Relaxed structures: Im-3m Nb(110) on I23 Bi12GeO20(110)

9 cells of Nb(110) on 1 of Bi12GeO20(110), with [1-1-5] along [1-1-1]; the film is strained by +2.3% and +2.3% in the plane and −3.5% along its normal. The learned potential PET-MAD placed the film on the substrate, for up to three pairs of terminations. DFT then relaxed up to 6 Å on each side of the interface, with the rest of the substrate held and the rest of the film rigid, and the same atoms of each slab alone.

The interface (Bi36Ge3Nb45O60), relaxed in r2SCAN+rVV10:
144
Lattice="8.7578 0 0 -2.9193 8.257 0 0 0 46.08" pbc="T T F"
Bi 3.986 3.894 7.095
O 4.579 6.088 7.398
O 2.211 4.739 7.7
O -1.004 3.807 7.792
O 2.108 8.01 7.932
Bi 6.62 5.677 8.235
Bi 2.961 0.207 8.29
O 3.488 2.208 8.445
O 5.245 4.147 8.879
Bi 2.96 6.446 8.921
Bi 0.623 3.514 9.037
O 0.713 0.889 9.053
Bi 6.081 2.1 9.397
O 0.503 5.673 9.564
O 6.378 6.574 10.32
O 3.364 0.032 10.392
Ge 0.044 0.052 10.421
O 7.042 0.07 10.456
O 7.624 3.202 10.489
O 5.091 2.379 11.266
Bi 0.081 6.318 11.487
Bi 2.974 1.863 11.572
Bi 4.885 4.929 11.808
O 0.633 0.744 11.931
O 2.174 6.314 12.093
O 0.747 4.045 12.319
Bi -0.931 2.827 12.617
Bi 3.039 8.068 12.832
O 6.607 4.652 12.974
O 3.513 0.578 13.148
O 3.687 3.736 13.201
O 4.696 6.641 13.239
Bi -2.164 7.536 13.976
Bi 1.988 4.601 14.053
O 8.131 0.593 14.829
O 1.776 2.512 14.79
O 2.293 7.633 14.882
O -0.735 3.651 15.055
Bi 3.675 1.426 15.198
Bi 5.895 4.193 15.413
O 6.432 6.185 15.736
O 2.293 0.031 15.909
O 3.51 4.964 16.143
Bi 0.119 2.151 16.231
Bi 3.675 7.552 16.446
Bi 0.119 6.295 16.557
O 6.432 1.494 16.736
O 3.51 2.458 17.59
O 1.147 4.128 17.59
Ge 2.919 4.128 17.59
O 6.348 4.128 17.59
O 1.776 7.361 17.59
O -0.735 6.563 18.444
Bi 5.895 2.211 18.623
Bi 5.895 5.982 18.734
Bi 1.988 0.829 18.95
O 3.51 4.964 19.037
O -0.735 2.172 19.271
O 3.687 8.126 19.445
Bi 1.988 6.955 19.767
Bi 0.119 3.94 19.983
O 3.687 0.524 20.125
O 6.432 4.706 20.299
O 1.776 2.512 20.39
O -2.151 7.864 20.352
Bi 3.675 3.408 21.127
Bi 7.827 0.472 21.204
O 4.696 6.641 21.941
O -0.627 3.505 22.032
O 2.293 4.722 21.979
O 2.184 7.78 22.206
Bi 6.594 5.554 22.348
Bi 2.976 0.064 22.564
O 3.521 2.046 22.82
O 0.619 0.916 23.266
O 5.262 4.308 23.42
Bi 3.033 6.253 23.41
Bi 6.128 2.015 23.609
Bi 0.719 3.406 23.674
O 0.551 5.646 24.049
O 6.989 0.085 24.477
Ge -0.029 0.097 24.691
O 7.601 3.169 24.679
O -2.302 6.685 24.671
O 3.218 0.061 24.751
O 5.137 2.303 25.44
O 3.352 4.341 25.728
Bi 5.373 4.454 25.684
Bi -0.252 6.519 25.752
Bi 3.006 1.935 26.055
O 0.5 0.763 26.216
Bi 2.146 8.197 27.397
Bi 7.746 1.933 27.468
Bi 1.224 4.176 27.869
O 1.831 0.617 28.948
O 6.384 4.321 29.009
O 3.874 6.628 28.959
O 4.08 2.511 29.113
Nb 7.004 0.22 29.955
Nb 3.616 0.7 29.954
Nb 0.527 1.924 30.02
Nb 5.083 5.527 30.022
Nb 2.12 6.329 29.957
Nb -0.666 4.753 30.091
O 0.141 6.737 30.066
Nb 5.834 2.696 30.179
Nb 2.809 3.589 30.241
Nb -1.778 7.488 30.272
Nb 5.353 0.483 32.298
Nb 0.158 6.894 32.322
Nb 2.106 1.368 32.404
Nb 7.629 2.329 32.369
Nb 1.118 4.156 32.406
Nb 6.635 5.076 32.448
Nb 3.408 5.984 32.386
Nb 4.391 3.241 32.472
Nb 5.59 7.87 32.464
Nb 6.98 0.039 34.618
Nb 3.736 0.957 34.618
Nb 0.493 1.874 34.618
Nb 6.007 2.791 34.618
Nb 2.763 3.709 34.618
Nb -0.48 4.626 34.618
Nb 5.034 5.544 34.618
Nb 1.79 6.461 34.618
Nb -1.453 7.379 34.618
Nb 5.358 0.501 36.898
Nb 2.115 1.418 36.898
Nb 7.629 2.336 36.898
Nb 4.385 3.253 36.898
Nb 1.142 4.17 36.898
Nb 6.656 5.088 36.898
Nb 3.412 6.005 36.898
Nb 0.168 6.923 36.898
Nb 5.683 7.84 36.898
Nb 6.979 0.045 39.053
Nb 3.736 0.962 39.053
Nb 0.492 1.88 39.053
Nb 6.006 2.797 39.053
Nb 2.763 3.715 39.053
Nb -0.481 4.632 39.053
Nb 5.033 5.549 39.053
Nb 1.789 6.467 39.053
Nb -1.454 7.384 39.053

The strained slab of Im-3m Nb(110) alone (Nb45), relaxed in r2SCAN+rVV10:
45
Lattice="8.7578 0 0 -2.9193 8.257 0 0 0 22.4" pbc="T T F"
Nb 6.926 0.046 6.765
Nb 3.683 0.962 6.765
Nb 0.438 1.881 6.766
Nb 5.953 2.799 6.766
Nb 2.708 3.715 6.766
Nb -0.537 4.633 6.766
Nb 4.98 5.55 6.766
Nb 1.736 6.467 6.766
Nb -1.509 7.383 6.766
Nb 5.31 0.503 8.949
Nb 2.067 1.42 8.948
Nb 7.58 2.337 8.95
Nb 4.337 3.255 8.949
Nb 1.093 4.172 8.949
Nb 3.364 6.008 8.949
Nb 0.12 6.924 8.949
Nb 5.634 7.842 8.949
Nb 6.607 5.09 8.95
Nb 6.938 0.042 11.2
Nb 3.695 0.96 11.2
Nb 0.451 1.877 11.2
Nb 5.965 2.795 11.2
Nb 2.722 3.712 11.2
Nb -0.522 4.63 11.2
Nb 4.992 5.547 11.2
Nb 1.748 6.465 11.2
Nb -1.495 7.382 11.2
Nb 5.316 0.504 13.48
Nb 2.073 1.421 13.48
Nb 7.587 2.339 13.48
Nb 4.343 3.256 13.48
Nb 1.1 4.174 13.48
Nb 6.614 5.091 13.48
Nb 3.37 6.009 13.48
Nb 0.127 6.926 13.48
Nb 5.641 7.843 13.48
Nb 6.938 0.048 15.635
Nb 3.694 0.966 15.635
Nb 0.45 1.883 15.635
Nb 5.964 2.8 15.635
Nb 2.721 3.718 15.635
Nb -0.523 4.635 15.635
Nb 4.991 5.553 15.635
Nb 1.748 6.47 15.635
Nb -1.496 7.388 15.635
